Relaxed structures from a DFT study of Li on Ga's site in GaAs (F-43m)

They can include metastable forms and reference structures, such as a clean host or a free molecule. Learned potentials proposed many of the starting structures, and made any amorphous part.

A periodic cell (As128Ga127Li, charge -2), relaxed in r2SCAN:
256
Lattice="-11.3357 11.3357 11.3357 11.3357 -11.3357 11.3357 11.3357 11.3357 -11.3357" pbc="T T T"
Ga 11.395 8.524 -8.523
Ga 8.522 11.397 -8.523
As 7.091 7.092 -7.092
As 12.751 7.072 -7.072
As 9.922 9.923 -7.111
As 7.071 12.752 -7.071
Ga 5.675 5.677 -5.676
Ga 11.343 5.662 -5.662
Ga 8.518 8.519 -5.688
Ga 5.661 11.344 -5.662
As 7.088 4.255 -4.255
As 4.254 7.089 -4.255
As 9.919 7.088 -4.257
As 7.087 9.921 -4.257
As 12.753 4.243 -4.243
As 4.242 12.755 -4.242
Ga 5.663 2.841 -2.84
Ga 11.336 2.829 -2.829
Ga 17.023 2.817 -2.816
Ga 2.839 5.664 -2.84
Ga 8.505 5.674 -2.84
Ga 14.174 5.662 -2.829
Ga 5.672 8.506 -2.84
Ga 11.339 8.503 -2.841
Ga 2.828 11.338 -2.829
Ga 8.502 11.34 -2.841
Ga 5.661 14.176 -2.829
Ga 2.816 17.024 -2.816
As 1.396 1.397 -1.397
As 7.074 1.417 -1.416
As 12.755 1.414 -1.414
As 18.446 1.412 -1.412
As 15.592 4.247 -1.415
As 4.262 4.264 -1.416
As 9.916 4.251 -1.417
As 1.415 7.076 -1.416
As 7.091 7.093 -1.419
As 12.752 7.085 -1.418
As 4.249 9.918 -1.417
As 9.92 9.921 -1.42
As 1.413 12.757 -1.414
As 7.084 12.753 -1.417
As 4.246 15.593 -1.415
As 1.411 18.447 -1.412
Ga 2.811 2.812 -0.06
Li -0.001 0 0.001
Ga 5.641 0 0
Ga 11.334 0 0
Ga 17.028 0 0.001
Ga 8.493 2.832 -0.004
Ga 14.176 2.832 0.005
Ga -0.001 5.642 0
Ga 5.672 5.673 -0.008
Ga 11.334 5.668 0
Ga 2.831 8.494 -0.004
Ga 8.505 8.507 -0.002
Ga -0.001 11.336 0
Ga 5.666 11.336 0.001
Ga 2.831 14.177 0.005
Ga -0.001 17.029 0
As 1.396 -1.397 1.398
As 7.074 -1.417 1.417
As 12.755 -1.414 1.414
As 18.446 -1.412 1.413
As -1.399 1.397 1.398
As 4.223 1.412 1.413
As 9.913 1.414 1.414
As 15.594 1.416 1.417
As 1.411 4.224 1.413
As 7.077 4.247 1.415
As 12.752 4.251 1.418
As -1.418 7.076 1.417
As 4.246 7.078 1.415
As 9.917 7.085 1.418
As 1.413 9.915 1.414
As 7.084 9.918 1.419
As -1.415 12.757 1.414
As 4.249 12.754 1.418
As 1.415 15.596 1.417
As -1.413 18.447 1.413
Ga 5.663 -2.841 2.841
Ga 11.337 -2.829 2.83
Ga 17.023 -2.817 2.817
Ga 2.811 -0.061 2.813
Ga 8.493 -0.004 2.833
Ga 14.176 0.004 2.833
Ga -0.062 2.812 2.813
Ga 5.646 2.817 2.817
Ga 11.332 2.829 2.83
Ga 17.006 2.841 2.841
Ga 2.816 5.647 2.817
Ga -2.842 5.664 2.841
Ga 8.494 5.662 2.83
Ga 14.164 5.673 2.841
Ga -0.006 8.494 2.833
Ga 5.661 8.496 2.83
Ga 11.33 8.503 2.842
Ga -2.83 11.338 2.83
Ga 2.828 11.334 2.83
Ga 8.502 11.331 2.842
Ga 0.003 14.177 2.833
Ga 5.672 14.165 2.841
Ga -2.818 17.024 2.817
Ga 2.839 17.007 2.841
As 12.754 -4.243 4.243
As 15.592 -1.415 4.248
As 1.411 1.412 4.225
As 7.077 1.415 4.248
As 4.242 4.243 4.244
As 9.915 4.243 4.243
As 1.414 7.078 4.248
As 7.079 7.08 4.247
As 4.242 9.916 4.243
As -4.244 12.755 4.243
As -1.416 15.593 4.248
As 7.088 -4.256 4.256
As 4.263 -1.417 4.264
As 9.916 -1.418 4.251
As 12.752 1.417 4.251
As -1.418 4.264 4.264
As 15.58 4.255 4.256
As -4.257 7.089 4.256
As 12.749 7.088 4.258
As -1.419 9.918 4.251
As 9.918 9.919 4.261
As 1.416 12.754 4.251
As 7.087 12.751 4.258
As 4.254 15.582 4.256
Ga -0.001 0 5.643
Ga 2.816 2.817 5.648
Ga 5.675 -5.677 5.677
Ga 11.343 -5.662 5.663
Ga 2.839 -2.841 5.665
Ga 8.505 -2.84 5.674
Ga 14.174 -2.829 5.663
Ga 5.672 -0.009 5.674
Ga 11.334 0 5.668
Ga -2.842 2.84 5.665
Ga 8.494 2.829 5.662
Ga 14.164 2.84 5.674
Ga -5.678 5.677 5.677
Ga -0.01 5.673 5.674
Ga 5.658 5.659 5.659
Ga 11.326 5.662 5.663
Ga -2.841 8.506 5.674
Ga 2.828 8.496 5.662
Ga 8.494 8.495 5.672
Ga -5.664 11.344 5.663
Ga -0.001 11.336 5.668
Ga 5.661 11.327 5.663
Ga -2.831 14.176 5.662
Ga 2.839 14.165 5.674
As 7.091 -7.092 7.093
As 12.751 -7.072 7.072
As 4.254 -4.256 7.09
As 9.919 -4.257 7.089
As 1.415 -1.417 7.076
As 7.091 -1.419 7.093
As 12.752 -1.418 7.085
As -1.418 1.417 7.076
As 4.246 1.415 7.079
As 9.917 1.418 7.085
As 1.414 4.247 7.079
As 7.079 4.246 7.081
As -4.257 4.255 7.09
As 12.749 4.257 7.089
As -7.093 7.092 7.093
As -1.421 7.093 7.093
As 4.245 7.08 7.081
As 9.918 7.072 7.072
As -4.259 9.92 7.089
As 1.417 9.918 7.085
As 7.071 9.919 7.072
As -7.073 12.752 7.072
As -1.419 12.753 7.085
As 4.256 12.751 7.089
Ga 11.395 -8.524 8.524
Ga 8.517 -5.688 8.519
Ga 5.672 -2.84 8.507
Ga 11.338 -2.842 8.504
Ga 2.831 -0.004 8.495
Ga 8.505 -0.002 8.507
Ga -0.005 2.832 8.495
Ga 5.661 2.829 8.496
Ga 11.33 2.841 8.504
Ga -2.841 5.674 8.507
Ga 2.828 5.662 8.496
Ga 8.494 5.671 8.495
Ga -5.69 8.519 8.519
Ga -0.003 8.507 8.507
Ga 5.67 8.495 8.496
Ga 11.274 8.524 8.524
Ga -2.843 11.34 8.504
Ga 2.84 11.332 8.504
Ga 8.522 11.275 8.524
Ga -8.525 11.397 8.524
As 9.922 -7.112 9.924
As 7.087 -4.257 9.921
As 4.249 -1.418 9.918
As 9.92 -1.421 9.922
As 1.413 1.414 9.915
As 7.084 1.418 9.919
As 4.242 4.243 9.917
As -1.419 4.251 9.918
As 9.918 4.26 9.919
As -4.259 7.088 9.921
As 1.417 7.085 9.919
As 7.07 7.072 9.919
As -7.113 9.924 9.924
As -1.422 9.922 9.922
As 4.259 9.919 9.92
As 9.937 9.938 9.939
Ga 5.661 -5.662 11.345
Ga 2.828 -2.829 11.338
Ga 8.502 -2.842 11.34
Ga -0.001 0 11.336
Ga 5.666 0 11.336
Ga -2.83 2.829 11.338
Ga 2.828 2.829 11.334
Ga 8.502 2.841 11.332
Ga -5.664 5.662 11.345
Ga -0.001 5.668 11.336
Ga 5.661 5.662 11.327
Ga -2.843 8.503 11.34
Ga 2.84 8.503 11.332
Ga 8.522 8.523 11.275
Ga 8.522 -8.524 11.397
Ga -8.525 8.524 11.397
As 7.071 -7.072 12.753
As 4.242 -4.243 12.755
As 1.413 -1.414 12.757
As 7.084 -1.418 12.754
As -1.415 1.414 12.757
As 4.249 1.417 12.754
As -4.244 4.243 12.755
As 1.416 4.251 12.754
As 7.087 4.257 12.751
As -7.073 7.072 12.753
As -1.419 7.085 12.754
As 4.256 7.088 12.751
Ga 5.661 -2.829 14.176
Ga 2.831 0.004 14.178
Ga 0.003 2.832 14.178
Ga 5.672 2.84 14.165
Ga -2.831 5.662 14.176
Ga 2.839 5.673 14.165
As 4.246 -1.415 15.593
As 1.415 1.416 15.596
As -1.416 4.247 15.593
As 4.254 4.255 15.582
Ga 2.816 -2.817 17.025
Ga -0.001 0 17.03
Ga -2.818 2.817 17.025
Ga 2.839 2.84 17.008
As 1.411 -1.412 18.448
As -1.414 1.412 18.448
